Relaxed structures from a DFT study of interstitial Mo inside the layer in free-standing monolayer MoS2 (2H) under 4% biaxial tension

They can include metastable forms and reference structures, such as a clean host or a free molecule. Learned potentials proposed many of the starting structures, and made any amorphous part.

A slab (Mo37S72, charge +1, net moment 1 μB), relaxed in rev-vdW-DF2:
109
Lattice="19.7809 0 0 -9.8905 17.1308 0 0 0 19" pbc="T T F"
S 0.001 2.258 7.852
S -7.933 16.002 7.853
S 7.937 16.003 7.852
S 3.328 1.921 7.992
S 6.619 1.913 7.969
S 9.892 1.91 7.967
S 13.165 1.914 7.968
S 16.455 1.921 7.991
S -1.684 4.849 7.973
S 1.687 4.849 7.973
S 4.967 4.775 7.969
S 8.251 4.763 7.967
S 11.533 4.763 7.966
S 14.817 4.775 7.968
S -3.304 7.641 7.962
S 0.002 7.647 7.963
S 3.307 7.641 7.962
S 6.6 7.611 7.967
S 9.892 7.606 7.967
S 13.184 7.611 7.967
S -4.925 10.449 7.963
S 4.928 10.449 7.962
S 8.24 10.444 7.969
S 11.544 10.444 7.969
S -1.641 10.472 7.964
S 1.644 10.472 7.964
S -6.533 13.247 7.973
S 6.536 13.247 7.973
S -3.267 13.308 7.963
S 0.001 13.318 7.964
S 3.269 13.307 7.963
S 9.892 13.29 7.992
S -4.847 16.167 7.973
S -1.62 16.173 7.963
S 1.622 16.173 7.962
S 4.85 16.166 7.972
Mo 0.003 0 8.413
Mo 6.652 0.003 9.499
Mo 9.892 0.002 9.499
Mo 13.132 0.002 9.498
Mo 4.974 2.871 9.499
Mo 8.255 2.864 9.499
Mo 11.529 2.864 9.498
Mo 14.809 2.872 9.499
Mo -1.686 2.963 9.499
Mo 1.688 2.963 9.499
Mo 6.608 5.716 9.499
Mo 9.892 5.711 9.498
Mo 13.176 5.716 9.498
Mo -3.325 5.759 9.499
Mo 0.002 5.768 9.499
Mo 3.328 5.759 9.499
Mo -4.945 8.565 9.499
Mo -1.649 8.582 9.499
Mo 1.652 8.582 9.499
Mo 4.948 8.565 9.499
Mo 8.246 8.552 9.499
Mo 11.538 8.552 9.499
Mo -6.566 11.371 9.499
Mo -3.282 11.411 9.499
Mo 0.001 11.421 9.498
Mo 3.285 11.411 9.499
Mo 6.569 11.371 9.499
Mo 9.892 11.389 9.499
Mo -8.167 14.189 9.5
Mo -4.894 14.247 9.499
Mo 4.897 14.247 9.499
Mo 8.17 14.189 9.499
Mo -1.632 14.27 9.499
Mo 1.635 14.27 9.498
Mo -6.479 17.111 9.5
Mo 6.483 17.111 9.499
Mo 0.002 0.001 10.591
S 3.329 1.922 11.007
S 6.62 1.914 11.029
S 9.892 1.91 11.03
S 13.165 1.914 11.029
S 16.455 1.921 11.006
S -1.684 4.849 11.025
S 1.687 4.85 11.025
S 4.967 4.775 11.029
S 8.251 4.763 11.031
S 11.533 4.763 11.031
S 14.817 4.775 11.029
S -3.304 7.641 11.035
S 0.002 7.648 11.034
S 3.307 7.641 11.035
S 6.6 7.611 11.03
S 9.892 7.605 11.031
S 13.184 7.611 11.03
S -4.925 10.448 11.035
S 4.928 10.448 11.035
S 8.24 10.443 11.029
S 11.544 10.443 11.029
S -1.641 10.472 11.033
S 1.644 10.472 11.033
S -6.533 13.247 11.026
S 6.536 13.247 11.025
S -3.266 13.307 11.035
S 0.002 13.318 11.033
S 3.269 13.307 11.034
S 9.892 13.289 11.007
S -4.847 16.167 11.026
S -1.619 16.173 11.035
S 1.623 16.173 11.035
S 4.85 16.167 11.025
S 0.001 2.259 11.147
S -7.933 16.002 11.148
S 7.936 16.002 11.146

A slab (Mo37S72), relaxed in rev-vdW-DF2:
109
Lattice="19.7809 0 0 -9.8905 17.1308 0 0 0 19" pbc="T T F"
S 0.001 2.253 7.837
S -7.938 16.004 7.838
S 7.943 16.005 7.838
S 3.328 1.92 7.992
S 6.617 1.909 7.973
S 9.891 1.906 7.972
S 13.166 1.909 7.972
S 16.455 1.921 7.991
S -1.68 4.842 7.972
S 1.683 4.842 7.973
S 4.962 4.775 7.973
S 8.249 4.762 7.971
S 11.534 4.762 7.971
S 14.821 4.776 7.972
S -3.301 7.641 7.965
S 0.001 7.646 7.967
S 3.303 7.641 7.966
S 6.597 7.612 7.972
S 9.892 7.607 7.971
S 13.186 7.613 7.972
S 8.237 10.447 7.974
S 11.547 10.448 7.974
S -4.923 10.451 7.967
S -1.641 10.473 7.968
S 1.643 10.473 7.968
S 4.926 10.451 7.966
S -6.537 13.254 7.974
S -3.268 13.308 7.969
S 0.001 13.317 7.968
S 3.271 13.308 7.968
S 6.54 13.254 7.973
S 9.892 13.289 7.993
S -4.855 16.166 7.974
S -1.621 16.17 7.966
S 1.624 16.17 7.966
S 4.858 16.166 7.973
Mo 0.003 0.001 8.411
Mo 4.972 2.87 9.501
Mo 8.253 2.862 9.501
Mo 11.53 2.862 9.5
Mo 14.811 2.87 9.499
Mo -1.696 2.959 9.499
Mo 1.697 2.959 9.5
Mo 6.605 5.716 9.501
Mo 9.892 5.71 9.501
Mo 13.178 5.716 9.501
Mo -3.318 5.759 9.5
Mo 0.001 5.764 9.5
Mo 3.32 5.759 9.501
Mo -4.942 8.567 9.502
Mo -1.648 8.583 9.501
Mo 1.651 8.583 9.501
Mo 4.944 8.567 9.501
Mo 8.244 8.554 9.501
Mo 11.539 8.554 9.502
Mo -6.562 11.377 9.502
Mo -3.281 11.411 9.502
Mo 0.001 11.421 9.502
Mo 3.284 11.411 9.501
Mo 6.564 11.377 9.501
Mo 9.892 11.391 9.502
Mo -8.175 14.182 9.501
Mo -4.898 14.249 9.502
Mo 4.901 14.25 9.501
Mo 8.178 14.183 9.5
Mo -1.632 14.268 9.502
Mo 1.634 14.268 9.502
Mo -6.479 17.121 9.501
Mo -3.242 17.126 9.502
Mo 0.001 17.129 9.501
Mo 3.245 17.126 9.5
Mo 6.482 17.122 9.499
Mo 0.002 0.001 10.589
S 3.327 1.921 11.008
S 6.616 1.909 11.029
S 9.892 1.907 11.03
S 13.167 1.909 11.028
S 16.456 1.921 11.007
S -1.68 4.842 11.027
S 1.683 4.841 11.027
S 4.961 4.775 11.028
S 8.249 4.762 11.031
S 11.535 4.762 11.031
S 14.822 4.775 11.028
S -3.301 7.64 11.036
S 0.001 7.645 11.034
S 3.303 7.64 11.036
S 6.597 7.612 11.03
S 9.892 7.607 11.031
S 13.186 7.612 11.03
S 8.237 10.448 11.029
S 11.546 10.447 11.029
S -4.923 10.451 11.038
S -1.641 10.472 11.036
S 1.644 10.473 11.036
S 4.926 10.451 11.037
S -6.537 13.254 11.029
S -3.268 13.309 11.036
S 0.002 13.317 11.036
S 3.272 13.309 11.035
S 6.54 13.255 11.028
S 9.891 13.29 11.009
S -4.856 16.167 11.029
S -1.621 16.171 11.037
S 1.625 16.171 11.036
S 4.859 16.167 11.027
S 0.001 2.253 11.162
S -7.939 16.005 11.163
S 7.942 16.006 11.162
